Relaxed point defects in C3HB2N2 (P-3m1)

Each is one defect in a periodic cell, named by the atoms that it adds and removes. Nearby atoms may have rearranged, and its site needn't be the most stable one. Unless it was free, the lattice is the bulk crystal's, which may come from another functional.

H in place of one C atom (B48C71H25N48, charge +2, atomic moments summing to 0.6 μB), loosely relaxed in r2SCAN+rVV10:
192
Lattice="7.5197 4.3415 0 0 8.683 0 0 0 21.8607" pbc="T T T"
H 7.507 6.259 0.067
C 2.485 1.453 0.277
C 1.25 3.622 0.259
C 3.75 3.618 0.262
C 6.289 3.637 0.28
C 2.503 5.788 0.262
C 5.037 5.792 0.271
C 1.236 7.97 0.282
C 3.767 7.956 0.262
C 6.269 7.969 0.255
C 5.019 10.142 0.262
C 7.516 10.139 0.259
C 1.243 3.615 1.809
C 3.754 3.613 1.812
C 6.261 3.621 1.827
C 0 5.789 1.809
C 2.506 5.784 1.807
C 5.016 5.778 1.817
C 1.262 7.959 1.828
C 3.767 7.954 1.81
C 6.275 7.959 1.804
C 2.506 10.119 1.822
C 5.014 10.128 1.806
C 0.005 1.428 2.177
C 1.271 2.178 2.349
C 2.501 4.338 2.3
C 5.006 4.337 2.31
C 1.255 6.506 2.303
C 3.76 6.506 2.3
C 6.251 6.519 2.341
C 2.514 8.676 2.311
C 5.017 8.68 2.298
C 7.518 8.683 2.304
C 3.761 10.849 2.302
C 6.263 10.851 2.302
C 0.001 8.649 2.372
H 2.5 4.343 3.404
H 4.996 4.335 3.414
H 1.26 6.501 3.407
H 3.76 6.504 3.403
H 6.124 6.596 3.446
H 2.524 8.673 3.415
H 5.019 8.684 3.402
H 7.516 8.689 3.408
H 3.764 10.847 3.405
H 6.258 10.846 3.405
H 1.406 2.254 3.453
H 0.006 8.48 3.473
B 0.012 1.445 5.986
N 0.01 2.893 5.961
N 2.516 2.892 5.967
B 1.265 3.616 5.992
B 3.772 3.616 5.995
N 1.263 5.063 5.973
N 3.77 5.063 5.972
N 6.277 5.063 5.961
B 0.011 5.786 5.995
B 2.518 5.786 5.997
B 5.024 5.786 5.992
N 0.01 7.234 5.968
N 2.516 7.234 5.972
N 5.023 7.234 5.967
B 1.265 7.956 5.994
B 3.771 7.957 5.995
B 6.278 7.958 5.992
N 1.264 9.404 5.962
N 3.77 9.404 5.972
N 6.276 9.405 5.973
B 2.519 10.128 5.993
B 5.024 10.128 5.997
N 5.023 11.575 5.972
B 6.277 12.298 5.993
B 1.219 0.716 9.275
N 2.473 1.44 9.267
B 2.471 2.888 9.276
B 4.978 2.887 9.276
N 1.219 3.61 9.266
N 3.726 3.611 9.267
N 6.233 3.61 9.267
B 1.218 5.058 9.276
B 3.725 5.058 9.276
B 6.232 5.058 9.275
N 2.473 5.781 9.267
N 4.98 5.781 9.267
N 7.486 5.781 9.266
B 2.471 7.229 9.276
B 4.978 7.229 9.276
B 7.484 7.229 9.275
N 1.219 7.952 9.267
N 3.726 7.952 9.267
N 6.233 7.952 9.267
B 3.724 9.399 9.276
B 6.231 9.399 9.276
N 4.979 10.123 9.267
N 7.486 10.122 9.267
B 7.484 11.57 9.276
B 0.034 1.456 12.57
N 0.032 2.904 12.579
N 2.539 2.904 12.58
B 1.287 3.628 12.57
B 3.793 3.627 12.57
N 1.285 5.075 12.579
N 3.792 5.075 12.58
N 6.299 5.075 12.579
B 0.033 5.798 12.57
B 2.54 5.798 12.57
B 5.047 5.798 12.57
N 0.032 7.246 12.579
N 2.539 7.245 12.58
N 5.045 7.245 12.579
B 1.287 7.969 12.57
B 3.794 7.968 12.57
B 6.3 7.969 12.57
N 1.286 9.416 12.579
N 3.792 9.416 12.58
N 6.298 9.416 12.579
B 2.54 10.139 12.57
B 5.047 10.139 12.57
N 5.045 11.587 12.58
B 6.3 12.31 12.57
B 1.24 0.724 15.859
N 2.495 1.447 15.885
B 2.493 2.895 15.858
B 4.999 2.895 15.858
N 1.241 3.618 15.881
N 3.748 3.618 15.883
N 6.255 3.618 15.885
B 1.24 5.065 15.855
B 3.746 5.066 15.857
B 6.253 5.066 15.859
N 2.494 5.789 15.88
N 5.001 5.789 15.884
N 7.508 5.788 15.885
B 2.493 7.236 15.858
B 4.999 7.236 15.858
B 7.506 7.236 15.857
N 1.241 7.959 15.885
N 3.748 7.959 15.883
N 6.254 7.959 15.88
B 3.746 9.407 15.857
B 6.253 9.407 15.855
N 5.001 10.13 15.88
N 7.508 10.13 15.879
B 7.506 11.577 15.858
H 3.752 2.171 18.447
H 2.498 4.339 18.444
H 5.026 4.359 18.445
H 1.25 6.524 18.449
H 3.76 6.511 18.447
H 2.481 8.698 18.447
H 5.012 8.682 18.444
H 7.513 8.711 18.429
H 6.265 10.868 18.448
H 1.253 2.15 18.462
H 7.518 4.358 18.471
H 6.26 6.491 18.457
C 3.752 2.173 19.55
C 2.494 4.342 19.546
C 4.987 4.334 19.548
C 3.761 6.513 19.55
C 2.525 8.675 19.55
C 5.016 8.684 19.547
C 7.514 8.7 19.532
C 1.25 2.178 19.564
C 1.25 6.517 19.553
C 6.261 6.519 19.559
C 6.263 10.86 19.551
C 7.516 13.022 19.574
C 5.01 2.897 20.047
C 1.249 5.07 20.044
C 3.751 5.066 20.045
C 2.505 7.237 20.049
C 5.011 7.239 20.049
C 7.517 7.255 20.037
C 3.76 9.41 20.046
C 6.264 9.416 20.043
C 1.235 0.735 20.072
C 2.503 2.897 20.05
C 6.276 5.075 20.069
C 7.517 11.58 20.054
C 6.09 4.96 21.537
C 1.427 9.297 21.542
C 2.491 2.895 21.594
C 4.982 2.893 21.589
C 1.245 5.071 21.591
C 3.729 5.052 21.586
C 2.527 7.23 21.591
C 5.02 7.237 21.591
C 7.512 7.316 21.559
C 3.776 9.398 21.587
C 6.26 9.42 21.592
C 7.518 11.582 21.597

H in place of one B atom (B47C72H25N48, charge -2), loosely relaxed in r2SCAN+rVV10:
192
Lattice="7.5197 4.3415 0 0 8.683 0 0 0 21.8607" pbc="T T T"
C 0 1.444 0.2
C 1.253 3.616 0.2
C 3.76 3.615 0.2
C 0.001 5.786 0.2
C 2.508 5.787 0.2
C 5.013 5.787 0.2
C 1.253 7.958 0.2
C 3.76 7.956 0.2
C 6.267 7.958 0.2
C 2.507 10.128 0.201
C 5.012 10.128 0.2
C 6.268 12.299 0.2
C 0 1.445 1.751
C 1.254 3.616 1.751
C 3.76 3.616 1.751
C 0 5.787 1.751
C 2.507 5.786 1.751
C 5.014 5.786 1.751
C 1.254 7.957 1.751
C 3.76 7.957 1.751
C 6.267 7.957 1.751
C 2.507 10.128 1.751
C 5.014 10.128 1.751
C 6.267 12.299 1.751
C 1.252 2.169 2.242
C 2.506 4.34 2.242
C 5.012 4.34 2.242
C 1.252 6.51 2.242
C 3.759 6.51 2.241
C 6.265 6.51 2.242
C 2.506 8.681 2.242
C 5.012 8.681 2.242
C 7.519 8.681 2.241
C 3.759 10.852 2.241
C 6.265 10.852 2.242
C 7.519 13.023 2.242
H 1.253 2.169 3.349
H -0.001 4.34 3.348
H 2.506 4.34 3.348
H 5.013 4.34 3.349
H 1.253 6.51 3.349
H 3.759 6.51 3.348
H 6.266 6.51 3.349
H -0.001 8.681 3.348
H 2.506 8.681 3.349
H 5.012 8.681 3.348
H 3.759 10.852 3.348
H 6.266 10.852 3.349
N 0.029 2.897 6.14
N 2.535 2.898 6.133
N 1.282 5.068 6.13
N 3.789 5.068 6.135
N 6.295 5.068 6.141
N 0.029 7.239 6.139
N 2.535 7.239 6.132
N 5.042 7.239 6.137
N 1.282 9.41 6.143
N 3.789 9.41 6.129
N 6.295 9.41 6.129
N 5.042 11.581 6.137
B 0.029 1.449 6.165
B 1.283 3.62 6.155
B 3.791 3.621 6.155
B 0.03 5.792 6.154
B 2.537 5.791 6.154
B 5.045 5.791 6.164
B 1.283 7.962 6.159
B 3.79 7.962 6.154
B 6.296 7.962 6.156
B 2.536 10.133 6.156
B 5.043 10.133 6.153
B 6.297 12.305 6.164
B 1.301 5.071 9.346
N 0.045 5.789 9.335
N 2.555 5.794 9.317
N 3.806 7.964 9.314
B 3.803 9.41 9.339
N 5.062 10.127 9.323
B 2.563 2.904 9.4
N 1.308 3.624 9.373
N 3.815 3.626 9.416
B 3.825 5.084 9.431
B 2.547 7.245 9.364
B 5.058 7.221 9.433
N 1.301 7.967 9.436
N 6.316 7.955 9.421
B 6.314 9.398 9.37
N 2.554 10.139 9.365
B 5.078 11.583 9.449
B 1.285 0.742 9.51
B 0.055 2.881 9.516
N 5.057 5.799 9.543
B 0.035 7.245 9.464
N 6.316 12.281 9.588
N 0.068 1.464 9.689
B 6.3 5.061 10.114
N 6.099 4.982 11.746
B 4.971 5.76 12.227
B 6.215 3.66 12.322
N 4.995 7.23 12.389
N 3.717 5.066 12.545
B 6.244 7.985 12.496
N 6.241 9.446 12.53
N 4.98 2.913 12.608
B 3.714 3.615 12.625
B 2.48 5.812 12.596
H 7.502 6.303 12.648
N 2.484 7.253 12.598
N 7.491 7.327 12.623
B 3.749 7.959 12.561
N 3.745 9.413 12.64
B 4.985 10.155 12.59
B 7.494 10.185 12.591
N 7.489 11.649 12.588
B 1.221 3.643 12.699
N 1.224 5.102 12.651
N 2.468 2.883 12.783
B 1.245 7.999 12.861
B 2.491 10.1 12.954
N 1.361 9.326 13.442
B 1.19 0.716 15.07
N 7.433 5.793 15.535
N 2.448 1.457 15.616
N 1.176 7.935 15.591
B 2.438 2.877 15.747
B 6.211 5.077 15.696
B 2.414 7.237 15.725
B 7.441 7.211 15.691
B 3.674 9.418 15.737
B 7.46 11.578 15.728
B 4.95 2.899 15.822
N 1.18 3.609 15.779
N 6.199 3.619 15.763
B 1.179 5.051 15.822
B 3.689 5.065 15.849
N 4.942 5.789 15.83
B 4.933 7.237 15.79
N 3.683 7.959 15.754
N 6.192 7.955 15.829
B 6.192 9.401 15.846
N 3.693 3.618 15.872
N 2.432 5.783 15.863
N 4.943 10.131 15.867
N 7.448 10.122 15.858
H 1.256 2.163 18.399
H 0.003 4.337 18.401
H 2.509 4.337 18.402
H 5.017 4.339 18.401
H 1.256 6.51 18.401
H 3.761 6.51 18.401
H 6.269 6.509 18.4
H 0.007 8.682 18.397
H 2.505 8.683 18.399
H 5.015 8.681 18.401
H 3.761 10.851 18.401
H 6.27 10.851 18.401
C 1.256 2.167 19.503
C 0.003 4.338 19.504
C 2.509 4.338 19.505
C 5.016 4.338 19.504
C 1.256 6.509 19.504
C 3.763 6.509 19.504
C 6.27 6.509 19.504
C 0.003 8.68 19.502
C 2.509 8.68 19.503
C 5.016 8.68 19.505
C 3.763 10.85 19.504
C 6.269 10.851 19.505
C 0.002 2.891 19.996
C 2.508 2.891 19.996
C 1.255 5.062 19.996
C 3.762 5.063 19.996
C 6.269 5.062 19.995
C 0.002 7.234 19.996
C 2.508 7.234 19.996
C 5.015 7.233 19.996
C 1.255 9.404 19.996
C 3.761 9.404 19.996
C 6.268 9.404 19.996
C 5.015 11.575 19.996
C 0.002 2.89 21.545
C 2.507 2.892 21.545
C 1.256 5.063 21.545
C 3.762 5.061 21.545
C 6.268 5.063 21.545
C 0.002 7.232 21.545
C 2.508 7.234 21.545
C 5.016 7.233 21.545
C 1.256 9.404 21.545
C 3.761 9.403 21.545
C 6.267 9.405 21.545
C 5.016 11.575 21.546

H in place of one B atom (B47C72H25N48, charge -1, atomic moments summing to 0.7 μB), loosely relaxed in r2SCAN+rVV10:
192
Lattice="7.5197 4.3415 0 0 8.683 0 0 0 21.8607" pbc="T T T"
C 0 1.446 0.205
C 1.255 3.615 0.205
C 3.76 3.617 0.205
C 0 5.788 0.205
C 2.506 5.786 0.205
C 5.015 5.786 0.205
C 1.255 7.957 0.205
C 3.76 7.958 0.205
C 6.266 7.957 0.205
C 2.506 10.127 0.205
C 5.015 10.127 0.205
C 6.266 12.298 0.205
C 0 1.445 1.754
C 1.253 3.616 1.754
C 3.76 3.616 1.754
C 0 5.786 1.754
C 2.507 5.786 1.754
C 5.013 5.787 1.754
C 1.253 7.957 1.754
C 3.76 7.957 1.754
C 6.267 7.957 1.754
C 2.507 10.128 1.754
C 5.013 10.128 1.754
C 6.267 12.299 1.754
C 1.253 2.169 2.244
C 0 4.339 2.245
C 2.506 4.339 2.244
C 5.013 4.339 2.244
C 1.253 6.51 2.244
C 3.76 6.51 2.245
C 6.266 6.51 2.244
C 0 8.681 2.245
C 2.506 8.681 2.244
C 5.013 8.681 2.244
C 3.76 10.852 2.245
C 6.266 10.852 2.244
H 1.253 2.169 3.351
H 0 4.339 3.352
H 2.507 4.339 3.351
H 5.013 4.339 3.351
H 1.253 6.51 3.351
H 3.76 6.51 3.352
H 6.266 6.51 3.351
H 0 8.681 3.352
H 2.507 8.681 3.351
H 5.013 8.681 3.351
H 3.76 10.852 3.352
H 6.266 10.852 3.351
B 0.039 1.447 6.148
N 0.038 2.895 6.133
N 2.545 2.895 6.128
B 1.293 3.618 6.141
B 3.8 3.618 6.141
N 1.292 5.065 6.124
N 3.799 5.065 6.129
N 6.305 5.065 6.133
B 0.04 5.789 6.139
B 2.547 5.789 6.139
B 5.054 5.788 6.146
N 0.038 7.236 6.132
N 2.545 7.236 6.125
N 5.052 7.236 6.13
B 1.293 7.96 6.143
B 3.8 7.959 6.139
B 6.306 7.959 6.141
N 1.291 9.407 6.135
N 3.798 9.407 6.124
N 6.305 9.407 6.123
B 2.546 10.13 6.142
B 5.053 10.13 6.138
N 5.052 11.578 6.129
B 6.306 12.302 6.145
N 2.537 5.793 9.349
B 2.541 2.901 9.418
N 1.286 3.62 9.4
N 3.794 3.623 9.439
B 1.284 5.067 9.367
N 0.029 5.787 9.371
B 2.528 7.243 9.389
N 3.788 7.96 9.352
B 3.788 9.407 9.363
B 6.295 9.401 9.394
N 2.539 10.135 9.401
N 5.043 10.13 9.358
B 1.274 0.738 9.525
B 0.034 2.883 9.525
B 3.8 5.078 9.46
B 0.019 7.239 9.489
B 5.04 7.225 9.466
N 1.28 7.965 9.472
N 6.296 7.957 9.451
B 5.056 11.582 9.469
N 5.036 5.796 9.596
N 6.297 12.283 9.616
N 0.05 1.461 9.689
B 6.297 5.063 10.047
N 6.124 4.998 11.817
B 6.241 3.647 12.346
B 4.984 5.791 12.287
N 3.733 5.076 12.525
N 5.009 7.243 12.45
B 6.259 7.998 12.526
N 4.995 2.918 12.572
B 3.732 3.624 12.584
N 1.241 5.109 12.632
B 2.493 5.817 12.588
H 7.503 6.329 12.621
N 2.499 7.259 12.611
N 7.507 7.343 12.614
B 3.761 7.971 12.599
N 6.254 9.451 12.554
B 5.004 10.16 12.597
B 7.508 10.181 12.595
N 7.505 11.642 12.593
N 2.482 2.895 12.727
B 1.237 3.656 12.665
N 3.758 9.424 12.665
B 1.251 7.987 12.83
B 2.507 10.129 12.915
N 1.361 9.332 13.377
B 1.189 0.712 15.133
N 7.433 5.785 15.5
N 2.446 1.449 15.593
N 1.175 7.933 15.568
B 2.433 2.876 15.719
N 1.176 3.604 15.742
N 6.194 3.613 15.721
B 6.204 5.068 15.663
B 2.415 7.229 15.705
B 7.439 7.21 15.662
N 3.68 7.953 15.728
B 3.676 9.409 15.716
B 7.454 11.572 15.699
B 4.944 2.892 15.788
N 3.688 3.611 15.825
B 1.175 5.048 15.793
B 3.686 5.059 15.816
N 2.43 5.777 15.825
N 4.94 5.782 15.786
B 4.931 7.231 15.764
N 6.19 7.948 15.791
B 6.191 9.396 15.817
N 4.941 10.124 15.828
N 7.445 10.119 15.82
H 1.253 2.165 18.404
H 0.001 4.338 18.406
H 2.506 4.338 18.407
H 5.015 4.34 18.406
H 1.253 6.511 18.406
H 3.759 6.511 18.407
H 6.268 6.51 18.404
H 0.004 8.683 18.404
H 2.503 8.683 18.405
H 5.012 8.681 18.406
H 3.759 10.851 18.407
H 6.267 10.853 18.406
C 1.254 2.168 19.509
C 0.001 4.339 19.511
C 2.507 4.339 19.51
C 5.014 4.339 19.51
C 1.254 6.51 19.51
C 3.76 6.51 19.511
C 6.267 6.51 19.509
C 0.001 8.681 19.509
C 2.507 8.681 19.51
C 5.013 8.681 19.511
C 3.76 10.852 19.511
C 6.267 10.852 19.51
C 0 2.892 20.001
C 2.506 2.892 20.001
C 1.254 5.063 20.001
C 3.76 5.063 20.001
C 6.267 5.063 20.001
C 0.001 7.234 20.001
C 2.507 7.234 20.001
C 5.014 7.234 20.001
C 1.254 9.404 20.001
C 3.76 9.404 20.001
C 6.267 9.405 20.001
C 5.014 11.575 20.001
C 0 2.893 21.55
C 1.252 5.063 21.55
C 3.76 5.064 21.55
C 6.267 5.062 21.55
C 0 7.235 21.55
C 5.012 7.233 21.55
C 6.267 9.404 21.55
C 2.507 2.891 21.55
C 2.508 7.233 21.55
C 1.252 9.404 21.55
C 3.76 9.406 21.55
C 5.012 11.575 21.55

H in place of one N atom (B48C72H25N47, charge -2), loosely relaxed in r2SCAN+rVV10:
192
Lattice="7.5197 4.3415 0 0 8.683 0 0 0 21.8607" pbc="T T T"
C 0.005 1.427 0.245
C 1.256 3.598 0.245
C 3.766 3.597 0.245
C 0.006 5.768 0.245
C 2.511 5.771 0.245
C 5.016 5.769 0.245
C 1.256 7.94 0.245
C 3.765 7.939 0.245
C 6.271 7.941 0.245
C 2.511 10.112 0.245
C 5.016 10.11 0.245
C 6.271 12.283 0.245
C 0.003 1.427 1.794
C 1.257 3.597 1.793
C 3.764 3.598 1.793
C 0.004 5.769 1.793
C 2.51 5.768 1.793
C 5.017 5.768 1.794
C 1.257 7.939 1.793
C 3.763 7.939 1.793
C 6.27 7.938 1.794
C 2.51 10.11 1.793
C 5.017 10.11 1.793
C 6.27 12.281 1.794
C 1.255 2.151 2.285
C 0.002 4.322 2.284
C 2.509 4.321 2.285
C 5.016 4.322 2.285
C 1.256 6.492 2.284
C 3.762 6.492 2.285
C 6.269 6.492 2.288
C 0.002 8.663 2.286
C 2.509 8.663 2.285
C 5.016 8.663 2.284
C 3.762 10.834 2.284
C 6.269 10.834 2.285
H 1.255 2.152 3.389
H 0.003 4.323 3.389
H 2.51 4.324 3.389
H 5.017 4.325 3.39
H 1.256 6.495 3.388
H 3.763 6.494 3.389
H 6.271 6.491 3.393
H 0.002 8.669 3.39
H 2.509 8.666 3.388
H 5.016 8.665 3.388
H 3.762 10.836 3.388
H 6.269 10.836 3.389
N 4.043 2.82 6.008
B 2.79 3.543 6.045
N 0.289 5.001 6.011
N 2.791 4.992 6.007
B 1.544 5.719 6.021
N 1.545 7.164 6.001
N 4.05 7.166 6.035
B 0.295 7.9 6.049
B 2.802 7.887 6.032
N 2.799 9.335 6.01
N 5.304 9.341 6.006
B 4.05 10.059 6.023
B 6.558 10.068 6.033
N 6.556 11.51 6.033
N 0.301 0.647 6.064
B 1.536 1.367 6.063
N 1.54 2.822 6.058
B 0.281 3.547 6.071
B 5.297 3.554 6.053
N 5.284 4.983 6.072
B 4.054 5.71 6.054
N 6.556 7.182 6.092
B 5.313 7.889 6.058
B 6.549 5.712 6.387
H 6.562 5.722 7.79
B 6.157 5.599 9.061
N 4.801 6.201 9.233
B 4.842 3.331 9.333
N 3.551 4.008 9.307
N 6.102 4.073 9.308
B 3.558 5.46 9.288
N 2.279 6.153 9.344
B 2.295 3.257 9.438
N 0.996 3.925 9.365
B 1.017 5.405 9.366
B 7.239 7.492 9.393
B 2.271 7.622 9.442
B 4.771 7.629 9.354
N 6.047 8.326 9.393
N 3.537 8.354 9.43
B 6.055 9.787 9.376
N 4.818 10.54 9.364
N 7.307 10.51 9.374
B 7.32 11.986 9.435
B 3.545 9.813 9.46
N 2.306 1.837 9.616
N 1.043 8.348 9.596
B 1.138 1.062 10.174
B 0.78 1.248 11.922
N 0.771 2.718 12.43
N 7.017 4.854 12.401
B 5.796 5.576 12.515
B 7.054 7.756 12.54
N 2.036 9.202 12.515
N 3.27 2.694 12.619
B 2.002 3.416 12.566
B 4.518 3.413 12.626
N 4.526 4.862 12.639
B 0.769 5.603 12.637
N 0.768 7.044 12.614
N 5.783 7.037 12.557
B 2.027 7.781 12.597
B 4.537 7.755 12.628
B 3.262 9.918 12.602
B 7.029 12.124 12.551
N 2.02 4.874 12.665
B 3.279 5.59 12.654
N 3.277 7.035 12.675
N 4.533 9.206 12.682
N 7.037 9.213 12.663
B 5.784 9.932 12.665
N 5.776 11.378 12.66
N 0.39 1.434 15.796
B 0.389 2.88 15.774
B 2.896 2.881 15.786
N 1.644 3.604 15.808
N 4.151 3.605 15.819
B 1.643 5.052 15.794
B 4.15 5.053 15.795
B 6.657 5.053 15.775
N 0.391 5.775 15.82
N 2.897 5.775 15.824
N 5.404 5.776 15.812
B 0.39 7.224 15.787
B 2.895 7.224 15.793
B 5.402 7.223 15.793
N 1.644 7.947 15.805
N 4.15 7.946 15.823
N 6.657 7.946 15.812
B 1.641 9.395 15.764
B 4.148 9.394 15.793
B 6.656 9.393 15.795
N 2.897 10.117 15.805
N 5.404 10.117 15.824
B 5.403 11.565 15.793
N 6.657 12.288 15.809
H 1.261 2.15 18.445
H 0.008 4.321 18.445
H 2.515 4.321 18.446
H 5.021 4.321 18.445
H 1.261 6.492 18.445
H 3.768 6.492 18.445
H 6.275 6.492 18.445
H 0.008 8.663 18.445
H 2.514 8.663 18.445
H 5.021 8.663 18.445
H 3.768 10.834 18.445
H 6.275 10.833 18.446
C 1.261 2.151 19.55
C 0.008 4.322 19.55
C 3.768 6.493 19.55
C 0.008 8.663 19.55
C 5.021 8.663 19.55
C 3.768 10.834 19.55
C 2.515 4.322 19.551
C 5.022 4.322 19.55
C 1.262 6.492 19.55
C 6.275 6.493 19.551
C 2.515 8.663 19.55
C 6.275 10.834 19.551
C 0.007 2.875 20.041
C 2.513 2.875 20.041
C 1.26 5.046 20.041
C 3.767 5.046 20.041
C 6.273 5.046 20.041
C 0.007 7.217 20.041
C 2.513 7.217 20.041
C 5.02 7.216 20.041
C 1.26 9.387 20.041
C 3.767 9.387 20.041
C 6.273 9.387 20.041
C 5.02 11.558 20.041
C 0.005 2.874 21.59
C 2.513 2.876 21.59
C 1.261 5.045 21.59
C 3.765 5.044 21.59
C 6.272 5.047 21.59
C 0.005 7.215 21.59
C 2.512 7.217 21.59
C 5.021 7.215 21.59
C 1.26 9.386 21.59
C 3.765 9.386 21.59
C 6.273 9.388 21.59
C 5.021 11.557 21.59

H in place of one N atom (B48C72H25N47, charge -1, atomic moments summing to 0.4 μB), loosely relaxed in r2SCAN+rVV10:
192
Lattice="7.5197 4.3415 0 0 8.683 0 0 0 21.8607" pbc="T T T"
C 0.007 1.423 0.239
C 1.261 3.593 0.24
C 3.766 3.593 0.239
C 0.006 5.764 0.239
C 2.513 5.762 0.239
C 5.021 5.764 0.239
C 1.261 7.934 0.239
C 3.766 7.935 0.24
C 6.273 7.933 0.24
C 2.513 10.104 0.24
C 5.021 10.105 0.239
C 6.273 12.274 0.239
C 0.006 1.421 1.788
C 1.259 3.592 1.789
C 3.766 3.592 1.788
C 0.006 5.762 1.789
C 2.512 5.762 1.788
C 5.019 5.762 1.788
C 1.259 7.933 1.788
C 3.766 7.933 1.789
C 6.272 7.933 1.788
C 2.513 10.104 1.789
C 5.019 10.104 1.789
C 6.272 12.275 1.788
C 1.258 2.145 2.279
C 0.004 4.315 2.28
C 2.511 4.316 2.279
C 5.017 4.316 2.278
C 1.258 6.486 2.279
C 3.764 6.486 2.279
C 6.271 6.486 2.278
C 0.004 8.657 2.279
C 2.511 8.657 2.279
C 5.018 8.657 2.279
C 3.764 10.828 2.279
C 6.271 10.828 2.278
H 1.257 2.146 3.385
H 0.004 4.316 3.385
H 2.512 4.317 3.384
H 5.018 4.319 3.383
H 1.258 6.488 3.385
H 3.765 6.488 3.384
H 6.271 6.488 3.383
H 0.004 8.66 3.384
H 2.511 8.659 3.385
H 5.018 8.659 3.385
H 3.764 10.83 3.385
H 6.271 10.83 3.384
N 0.274 0.663 6.004
B 5.282 3.559 6.036
N 5.275 5.003 5.973
B 4.03 5.728 6.037
N 4.029 7.179 6.043
N 6.536 7.181 6.015
N 6.536 11.519 6.041
B 1.521 1.387 6.087
N 1.524 2.837 6.087
N 4.029 2.836 6.071
B 0.268 3.556 6.089
B 2.775 3.557 6.096
N 0.269 5.007 6.087
N 2.775 5.008 6.07
B 1.524 5.729 6.091
B 6.534 5.726 6.056
N 1.523 7.177 6.067
B 0.272 7.903 6.052
B 2.779 7.902 6.08
B 5.287 7.9 6.057
N 2.777 9.349 6.086
N 5.282 9.349 6.071
B 4.03 10.072 6.094
B 6.539 10.072 6.081
H 6.625 5.739 7.968
B 5.95 5.356 8.868
N 4.792 6.144 9.248
N 6.056 3.96 9.254
B 4.826 3.235 9.389
N 3.588 3.995 9.417
B 3.546 5.448 9.391
N 2.286 6.187 9.442
B 4.834 7.582 9.353
B 2.267 7.667 9.428
N 6.146 8.211 9.433
N 3.568 8.324 9.415
N 0.998 8.433 9.437
B 6.103 9.698 9.424
N 4.841 10.457 9.434
N 7.328 10.488 9.414
B 7.319 11.959 9.355
B 0.959 1.3 9.538
N 2.322 1.844 9.502
B 2.355 3.279 9.477
N 1.094 3.968 9.498
B 1.055 5.419 9.452
B 7.459 7.409 9.487
B 3.557 9.771 9.453
B 0.728 1.316 12.514
N 0.731 2.765 12.619
N 3.236 2.761 12.614
B 1.979 3.483 12.605
B 4.487 3.483 12.59
N 1.981 4.933 12.627
N 4.487 4.932 12.603
N 6.992 4.929 12.562
B 0.729 5.655 12.6
B 3.234 5.655 12.601
B 5.743 5.652 12.564
N 0.728 7.101 12.6
N 3.234 7.102 12.603
N 5.741 7.1 12.585
B 1.982 7.828 12.578
B 4.49 7.824 12.58
B 6.998 7.823 12.581
N 1.982 9.272 12.573
N 4.488 9.272 12.599
N 6.993 9.272 12.604
B 3.234 9.995 12.579
B 5.742 9.996 12.587
N 5.741 11.443 12.594
B 6.995 12.169 12.571
N 0.427 1.406 15.802
B 0.425 2.854 15.789
B 2.932 2.855 15.794
N 1.68 3.577 15.806
N 4.187 3.577 15.807
B 1.679 5.024 15.795
B 4.185 5.025 15.796
B 6.692 5.025 15.791
N 0.426 5.747 15.805
N 2.933 5.748 15.809
N 5.44 5.748 15.807
B 0.425 7.195 15.792
B 2.931 7.196 15.795
B 5.438 7.195 15.795
N 1.679 7.919 15.804
N 4.186 7.918 15.807
N 6.693 7.918 15.805
B 1.678 9.366 15.789
B 4.184 9.366 15.793
B 6.691 9.366 15.793
N 2.933 10.09 15.803
N 5.439 10.089 15.805
B 5.438 11.537 15.794
N 6.693 12.26 15.803
H 1.265 2.145 18.44
H 0.011 4.315 18.44
H 2.518 4.315 18.44
H 5.024 4.315 18.44
H 1.265 6.486 18.44
H 3.771 6.486 18.44
H 6.278 6.486 18.439
H 0.012 8.657 18.44
H 2.518 8.657 18.44
H 5.024 8.657 18.44
H 3.771 10.828 18.44
H 6.278 10.828 18.439
C 1.265 2.145 19.546
C 0.012 4.316 19.546
C 2.518 4.316 19.546
C 5.024 4.316 19.546
C 1.265 6.486 19.546
C 3.771 6.486 19.546
C 6.278 6.486 19.545
C 0.012 8.657 19.546
C 2.518 8.657 19.546
C 5.024 8.657 19.546
C 3.771 10.828 19.546
C 6.278 10.828 19.545
C 0.01 2.869 20.035
C 2.516 2.869 20.036
C 1.263 5.04 20.036
C 3.77 5.04 20.036
C 6.276 5.04 20.036
C 0.01 7.211 20.036
C 2.516 7.21 20.036
C 5.023 7.21 20.036
C 1.263 9.381 20.036
C 3.769 9.381 20.036
C 6.276 9.381 20.036
C 5.023 11.552 20.035
C 0.01 2.869 21.585
C 2.516 2.868 21.585
C 1.261 5.039 21.585
C 3.769 5.04 21.585
C 6.276 5.038 21.585
C 0.009 7.211 21.585
C 2.516 7.209 21.585
C 5.021 7.21 21.585
C 1.261 9.381 21.585
C 3.77 9.381 21.585
C 6.275 9.379 21.585
C 5.021 11.552 21.585
